Relaxed structures: Zn0.75Mg0.25Se/Ge0.875Sn0.125 on Ge0.875Sn0.125(110)

Each layer is strained to the substrate's lattice, and an alloy is one quasirandom cell.

Bulk Zn0.75Mg0.25Se, strained in its (110) plane (4 Mg, 16 Se and 12 Zn atoms), relaxed in r2SCAN+rVV10:
32
Lattice="8.1473 0 0 0 11.522 0 0 0 8.0435" pbc="T T T"
Zn 4.087 0.025 1.01
Zn 8.139 0.022 1.017
Se 2.029 4.344 1.011
Se 6.114 4.324 1.022
Zn 4.085 5.748 1.019
Zn 8.131 5.741 1.012
Se 6.113 10.131 1.009
Se 2.039 10.181 1.048
Se 8.14 1.447 3.013
Se 4.077 1.499 2.95
Zn 2.025 2.857 2.981
Zn 6.119 2.853 2.988
Se 8.146 7.246 2.951
Se 4.069 7.272 2.96
Zn 2.017 8.669 2.969
Zn 6.123 8.662 2.98
Zn 8.13 0.014 5.024
Se 2.044 4.209 5.032
Se 6.111 4.193 5.031
Mg 4.091 5.73 5.008
Mg 8.14 5.71 5.003
Se 6.168 10.038 5.034
Se 1.97 10.088 4.973
Mg 4.078 11.519 5.002
Se 8.146 1.436 7.052
Se 4.074 1.479 7.092
Zn 2.028 2.854 7.086
Zn 6.118 2.851 7.089
Se 4.141 7.207 7.09
Se 8.091 7.183 7.086
Mg 2.03 8.639 7.069
Zn 6.131 8.656 7.085

A superlattice of the two layers (56 Ge, 8 Mg, 32 Se, 8 Sn and 24 Zn atoms), relaxed in r2SCAN:
128
Lattice="8.1473 0 0 0 11.522 0 0 0 32.4113" pbc="T T T"
Zn 4.078 0.016 0.916
Zn 4.068 5.686 0.934
Zn 0.004 11.509 0.929
Se 2.06 10.025 1.026
Se 2.067 4.138 1.098
Se 6.084 4.178 1.058
Zn 0.01 5.548 1.08
Se 6.101 10.115 1.205
Se 4.065 1.299 3.012
Zn 6.112 2.626 2.999
Se 0.006 7.067 3.033
Se 4.07 7.095 2.988
Zn 2.025 8.481 2.972
Zn 6.124 8.463 3.044
Se 0.008 1.259 3.055
Zn 2.034 2.645 3.063
Se 6.11 4.022 5.015
Mg 4.092 5.558 5.031
Se 1.978 9.916 4.962
Se 2.039 4.062 5.057
Mg 8.131 5.546 5.074
Se 6.17 9.864 5.073
Mg 4.085 11.334 5.06
Zn 8.134 11.35 5.054
Se -0.001 1.263 7.07
Se 4.074 1.312 7.121
Zn 2.026 2.684 7.087
Zn 6.12 2.681 7.077
Se 4.133 7.034 7.104
Se 8.093 7.021 7.132
Mg 2.028 8.47 7.055
Zn 6.125 8.476 7.098
Se 2.033 4.175 9.049
Se 6.116 4.152 9.057
Zn 4.088 5.58 9.077
Zn 8.135 5.569 9.088
Se 2.04 10.006 9.069
Se 6.11 9.955 9.055
Zn 4.087 11.373 9.08
Zn 8.136 11.365 9.075
Se 4.078 1.319 11.025
Zn 2.029 2.682 11.001
Zn 6.118 2.678 11.016
Se 0.002 7.078 11.023
Se 4.074 7.095 11.028
Zn 2.027 8.494 10.982
Zn 6.124 8.488 11.018
Se 8.142 1.278 11.065
Se 2.04 4.054 13.016
Mg 8.128 5.525 13.049
Se 1.985 9.938 12.959
Se 6.163 9.887 13.036
Se 6.105 4.016 13.053
Mg 4.091 5.543 13.066
Mg 4.084 11.371 13.102
Zn 8.134 11.36 13.071
Se 0.006 1.328 15.104
Se 4.144 7.093 15.139
Se 8.066 7.07 15.112
Mg 2.017 8.541 15.065
Se 4.06 1.387 15.188
Zn 6.125 2.818 15.222
Zn 2.015 2.861 15.175
Zn 6.123 8.641 15.173
Ge 2.023 4.42 17.018
Ge 2.031 10.184 17.048
Ge 6.111 10.155 17.029
Ge 6.118 4.367 17.074
Ge 8.117 5.792 17.243
Ge 4.086 0.012 17.271
Ge 8.13 0.027 17.259
Ge 4.096 5.766 17.263
Ge 2.043 2.975 18.992
Ge 4.103 1.652 19.093
Ge 8.113 1.658 19.115
Ge 4.101 7.398 19.137
Ge 8.11 7.414 19.094
Ge 2.037 8.764 19.056
Ge 6.1 8.875 19.11
Ge 6.096 3.094 19.156
Ge 8.074 5.898 21.025
Ge 4.127 0.318 21.142
Sn 2.051 4.421 21.134
Ge 6.087 10.392 21.065
Ge 8.087 0.277 21.159
Ge 6.083 4.49 21.192
Ge 4.127 5.988 21.173
Sn 2.055 10.266 21.183
Ge 4.101 1.63 23.244
Ge 8.117 1.621 23.244
Sn 0.061 7.292 23.205
Sn 6.04 8.932 23.215
Ge 2.032 2.99 23.318
Ge 6.111 3.087 23.254
Ge 4.035 7.31 23.252
Ge 2.132 8.813 23.33
Ge 0.001 0.182 25.264
Ge 4.081 0.2 25.271
Ge 2.049 4.454 25.305
Ge 6.097 4.476 25.288
Ge 8.142 5.823 25.335
Ge 4.08 5.895 25.268
Ge 2.056 10.273 25.293
Ge 6.103 10.357 25.361
Ge 4.086 1.642 27.239
Ge 8.136 1.644 27.248
Ge 2.051 2.974 27.238
Ge 4.104 7.382 27.25
Ge 8.115 7.38 27.236
Ge 2.038 8.74 27.225
Ge 6.093 3.059 27.289
Ge 6.108 8.853 27.288
Ge 8.058 5.961 29.221
Ge 6.097 10.384 29.247
Ge 4.138 0.308 29.272
Ge 8.082 0.289 29.294
Sn 2.043 4.497 29.334
Ge 6.093 4.51 29.312
Ge 4.149 6.025 29.311
Sn 2.049 10.282 29.335
Ge 6.113 2.949 31.277
Sn 6.058 8.806 31.328
Ge 4.116 1.495 31.421
Ge 8.108 1.491 31.443
Ge 2.037 2.837 31.367
Ge 2.119 8.653 31.368
Sn 0.049 7.133 31.524
Ge 4.049 7.192 31.469
